Relaxed structures from a DFT study of a free-standing (112) film of 6 cation layers cut from anatase (I41/amd) TiO2; with 2 H2O taken up on each face per 29 Å² cell

They can include metastable forms, forms that only their symmetry keeps from distorting, and reference structures, such as a clean host or a free molecule. Many lattices were held, and may come from another functional. Learned potentials proposed many of the starting structures, and made any amorphous part.

A film (8 H, 28 O and 12 Ti atoms), relaxed in r2SCAN+rVV10:
48
Lattice="5.3382 0 0 0 5.4615 0 0 0 29.4" pbc="T T F"
H 3.825 0.444 7.006
H 0.18 3.173 7.003
O 5.253 2.404 7.519
O 4.091 5.135 7.519
H 4.289 2.546 7.749
H 5.054 5.276 7.749
O 1.338 0.036 7.971
O 2.667 2.767 7.971
Ti 1.453 1.655 8.908
Ti 2.552 4.386 8.908
O 2.652 0.764 9.94
O 1.354 3.494 9.941
O 5.296 1.458 10.18
O 4.048 4.189 10.181
Ti 4.049 0.412 11.214
Ti 5.294 3.142 11.214
O 3.994 2.145 12.179
O 0.012 4.876 12.179
O 2.692 0.079 12.581
O 1.314 2.809 12.581
Ti 2.64 1.806 13.54
Ti 1.365 4.537 13.539
O 1.337 0.801 14.513
O 2.669 3.532 14.513
O 4.005 1.498 14.887
O 0 4.229 14.887
Ti 5.309 0.493 15.86
Ti 4.035 3.224 15.86
O 0.023 2.22 16.818
O 3.983 4.951 16.819
O 1.324 0.153 17.221
O 2.681 2.884 17.221
Ti 1.381 1.886 18.186
Ti 2.625 4.617 18.186
O 2.627 0.84 19.219
O 1.379 3.571 19.22
O 5.321 1.534 19.458
O 4.023 4.265 19.459
Ti 4.123 0.642 20.492
Ti 5.221 3.373 20.492
O 4.008 2.261 21.429
O 5.336 4.992 21.428
H 2.386 2.483 21.65
H 1.62 5.214 21.65
O 1.422 2.625 21.88
O 2.583 5.356 21.88
H 1.158 1.855 22.396
H 2.849 4.587 22.397

A film (8 H, 28 O and 12 Ti atoms), relaxed in r2SCAN+rVV10:
48
Lattice="5.3382 0 0 0 5.4615 0 0 0 29.7" pbc="T T F"
H 3.817 5.001 6.986
H 4.946 3.262 7.846
O 5.225 2.317 7.868
O 4.132 4.93 7.894
H 4.38 1.851 7.996
H 0.374 5.231 8.026
O 1.319 0.036 8.231
O 2.583 2.775 8.233
Ti 1.444 1.747 9.232
Ti 2.687 4.377 9.158
O 2.687 0.767 10.166
O 1.336 3.488 10.207
O 5.32 1.435 10.542
O 4.01 4.157 10.508
Ti 4.022 0.429 11.518
Ti 5.325 3.139 11.523
O 3.98 2.145 12.489
O 5.319 4.871 12.491
O 2.653 0.101 12.87
O 1.309 2.826 12.888
Ti 1.339 4.563 13.845
Ti 2.643 1.825 13.85
O 1.323 0.819 14.823
O 2.657 3.554 14.817
O 3.991 1.516 15.199
O 5.325 4.248 15.202
Ti 5.302 0.515 16.174
Ti 4.014 3.249 16.171
O 0.004 2.24 17.132
O 3.97 4.971 17.133
O 1.311 0.176 17.533
O 2.663 2.908 17.532
Ti 1.363 1.912 18.499
Ti 2.612 4.641 18.5
O 2.613 0.864 19.532
O 1.361 3.595 19.532
O 5.306 1.556 19.775
O 4.005 4.286 19.777
Ti 4.107 0.665 20.808
Ti 5.207 3.395 20.809
O 3.996 2.282 21.748
O 5.319 5.014 21.747
H 2.375 2.508 21.963
H 1.602 5.238 21.964
O 1.411 2.649 22.192
O 2.566 5.38 22.193
H 1.147 1.88 22.709
H 2.829 4.614 22.714

A film (8 H, 28 O and 12 Ti atoms), relaxed in r2SCAN+rVV10:
48
Lattice="5.3382 0 0 0 5.4615 0 0 0 29.7" pbc="T T F"
H 3.833 4.776 6.975
H 4.679 1.14 7.805
O 5.184 1.995 7.855
O 4.086 4.979 7.883
H 4.473 2.644 8.018
H 0.418 5.051 8.071
O 2.623 2.747 8.238
O 1.326 5.411 8.257
Ti 1.455 1.704 9.219
Ti 2.704 4.341 9.173
O 2.706 0.731 10.16
O 1.323 3.43 10.184
O 4.016 4.111 10.531
O 0.018 1.377 10.573
Ti 4.038 0.385 11.524
Ti 0.004 3.088 11.537
O 3.995 2.103 12.496
O 5.331 4.825 12.503
O 2.666 0.064 12.878
O 1.331 2.79 12.89
Ti 2.661 1.786 13.859
Ti 1.353 4.528 13.852
O 1.338 0.784 14.829
O 2.672 3.516 14.825
O 4.007 1.481 15.207
O 0.004 4.213 15.212
Ti 5.319 0.48 16.183
Ti 4.028 3.215 16.177
O 0.02 2.206 17.14
O 3.984 4.939 17.139
O 1.327 0.144 17.542
O 2.678 2.876 17.54
Ti 1.378 1.881 18.506
Ti 2.629 4.61 18.509
O 2.628 0.833 19.541
O 1.381 3.563 19.543
O 5.322 1.528 19.783
O 4.025 4.258 19.782
Ti 4.122 0.638 20.815
Ti 5.224 3.368 20.817
O 4.009 2.256 21.753
O 5.335 4.986 21.754
H 2.386 2.478 21.979
H 1.621 5.209 21.978
O 1.423 2.622 22.21
O 2.584 5.353 22.208
H 1.156 1.852 22.725
H 2.851 4.584 22.725
